Relaxed surfaces of PrPd2As2 (I4/mmm)

Miller indices refer to the conventional cell with roughly a = 4.3 Å, c = 10.3 Å. A slab's termination, or an adsorbate's site, needn't be the most stable one. Unless it was free, the lattice is the bulk crystal's, which may come from another functional.

A (103) slab (12 As, 12 Pd and 6 Pr atoms), relaxed in PBEsol:
30
Lattice="4.2513 0 0 -2.1256 8.223 0 0 0 30.3223" pbc="T T F"
Pd 2.125 1.821 8.189
As 0 7.352 8.239
As 0 2.891 8.365
Pr 2.125 5.152 8.683
Pd 0 0.201 8.796
As 0 3.963 10.726
Pd 0 6.483 10.677
Pr 2.128 1.598 11.084
As 2.126 7.545 11.267
Pd 2.126 4.925 11.834
Pd 0.004 3.187 13.123
As 0.003 0.671 13.47
Pr 0 6.55 13.87
As 2.129 4.094 14.19
Pd 2.129 1.564 14.389
Pd -0.004 0.028 15.933
As 2.122 5.72 16.132
Pr 0 3.264 16.453
As 2.123 0.921 16.852
Pd -0.004 6.627 17.199
Pd 2.125 4.89 18.488
As 2.125 2.269 19.055
Pr 2.124 8.217 19.238
Pd 0 3.331 19.645
As 0 5.851 19.597
Pd 2.126 1.39 21.526
Pr 2.126 4.663 21.639
As 0 6.923 21.957
As 0 2.462 22.083
Pd 2.126 7.993 22.134

A (104) slab (20 As, 20 Pd and 10 Pr atoms), relaxed in PBEsol with the first 15 atoms held:
50
Lattice="4.2513 0 0 0 19.9244 0 0 0 26.7141" pbc="T T F"
Pd 0 8.578 12.249
Pr 2.126 13.559 12.249
As 0 16.026 12.211
Pd 0 18.54 12.249
As 0 11.092 12.288
As 2.126 4.25 13.319
Pr 0 1.783 13.357
Pd 2.126 6.764 13.357
Pd 2.126 16.726 13.357
As 2.126 19.24 13.395
As 0 12.398 14.426
Pd 0 4.95 14.465
As 0 7.464 14.503
Pr 2.126 9.931 14.465
Pd 0 14.912 14.465
As 0 3.501 8.173
Pd 0 6.004 8.345
As 2.126 7.049 8.609
As 2.126 11.445 8.916
Pd 2.126 4.379 8.956
Pr 0 9.246 9.142
Pd 2.126 13.97 9.396
As 0 15.005 9.817
Pd 0 12.294 9.934
As 0 19.479 9.891
Pd 0 2.033 10.155
Pr 2.126 17.236 10.21
Pd 2.126 0.324 11.053
As 2.126 2.934 11.068
As 2.126 7.856 11.055
Pr 0 5.397 11.244
Pd 2.126 10.418 11.235
Pd 2.126 3.061 15.511
Pd 2.126 13.033 15.502
Pr 0 18.072 15.582
As 2.126 0.445 15.668
As 2.126 15.616 15.656
Pd 0 1.4 16.446
Pr 2.126 6.208 16.463
Pd 0 11.202 16.79
As 0 8.483 16.911
As 0 4.017 16.968
Pd 2.126 9.514 17.323
Pr 0 14.271 17.581
As 2.126 12.041 17.823
Pd 2.126 19.18 17.982
As 2.126 16.48 18.085
Pr 2.126 2.349 18.445
Pd 0 17.514 18.423
As 0 0.229 18.79

A (105) slab (24 As, 24 Pd and 12 Pr atoms), relaxed in PBEsol:
60
Lattice="8.5025 0 0 -2.1256 11.8284 0 0 0 26.7556" pbc="T T F"
As 2.133 2.491 8.115
As 6.364 2.49 8.12
Pr -0.002 0.298 8.187
Pd 2.055 4.93 8.797
Pd 6.444 4.927 8.799
Pd 4.249 3.32 8.987
As 4.251 5.91 9.191
As -0.002 6.063 9.164
Pd -0.001 3.125 9.31
As -0.038 10.422 9.637
As 4.291 10.413 9.654
Pr 2.13 8.131 9.843
Pr 6.359 8.114 9.874
Pd 2.063 1.09 10.2
Pd 6.436 1.085 10.204
Pd 2.13 11.094 10.85
Pd 6.37 11.065 11.124
As 4.248 1.864 11.164
As 0.001 1.736 11.394
Pr 2.16 4.177 11.611
Pr 6.339 4.152 11.602
As 4.212 6.605 11.692
As -0.018 6.716 11.657
Pd 4.217 9.219 11.947
Pd 0.042 9.304 11.927
Pd 6.334 7.136 12.923
Pd 2.094 7.339 12.866
As 2.131 9.893 13.14
As 6.384 9.628 13.166
Pr 2.175 0.383 13.383
Pr 6.328 0.355 13.373
As 4.246 2.673 13.616
As -0.007 2.938 13.589
Pd 0.043 5.43 13.832
Pd 4.283 5.227 13.889
Pd 2.16 3.347 14.808
Pd 6.335 3.261 14.829
As 6.395 5.85 15.099
As 2.165 5.96 15.063
Pr 4.216 8.389 15.145
Pr 0.038 8.414 15.153
As 6.376 10.83 15.362
Pd 0.007 1.501 15.631
As 2.129 10.702 15.592
Pd 4.247 1.472 15.905
Pd -0.059 11.481 16.552
Pd 4.314 11.476 16.555
Pr 4.247 4.434 16.913
Pr 0.017 4.452 16.882
As 6.414 2.144 17.118
As 2.086 2.153 17.102
Pd 6.378 9.441 17.445
As 6.379 6.502 17.592
As 2.126 6.656 17.564
Pd 2.128 9.245 17.769
Pd -0.067 7.639 17.957
Pd 4.322 7.636 17.959
Pr 0.002 0.44 18.569
As 0.013 10.076 18.636
As 4.243 10.074 18.641

A (116) slab (14 As, 14 Pd and 7 Pr atoms), relaxed in PBEsol:
35
Lattice="6.0122 0 0 0 10.4059 0 0 0 25.3865" pbc="T T F"
As 0 3.24 7.803
Pr 0 0.059 8.478
Pd 1.341 5.262 8.535
Pd 4.671 5.262 8.535
As 0 7.36 8.503
As 3.006 0.417 9.084
Pd 1.544 2.493 9.556
Pd 4.468 2.493 9.556
Pr 3.006 7.826 9.842
As 3.006 4.479 10.075
As 0 8.468 10.788
Pd 1.552 0.087 11.214
Pd 4.46 0.087 11.214
Pr 0 5.187 11.252
As 0 2.037 11.517
As 3.006 5.813 12.247
Pr 3.006 2.575 12.693
Pd 1.483 7.778 12.693
Pd 4.529 7.778 12.693
As 3.006 9.743 13.14
As 0 3.113 13.869
Pr 0 10.369 14.135
Pd 1.552 5.064 14.173
Pd 4.46 5.064 14.173
As 0 7.088 14.599
As 3.006 0.671 15.312
Pr 3.006 7.73 15.545
Pd 1.544 2.657 15.83
Pd 4.468 2.657 15.83
As 3.006 4.733 16.303
Pr 0 5.091 16.909
As 0 8.196 16.883
Pd 1.341 10.294 16.852
Pd 4.671 10.294 16.852
As 0 1.91 17.583
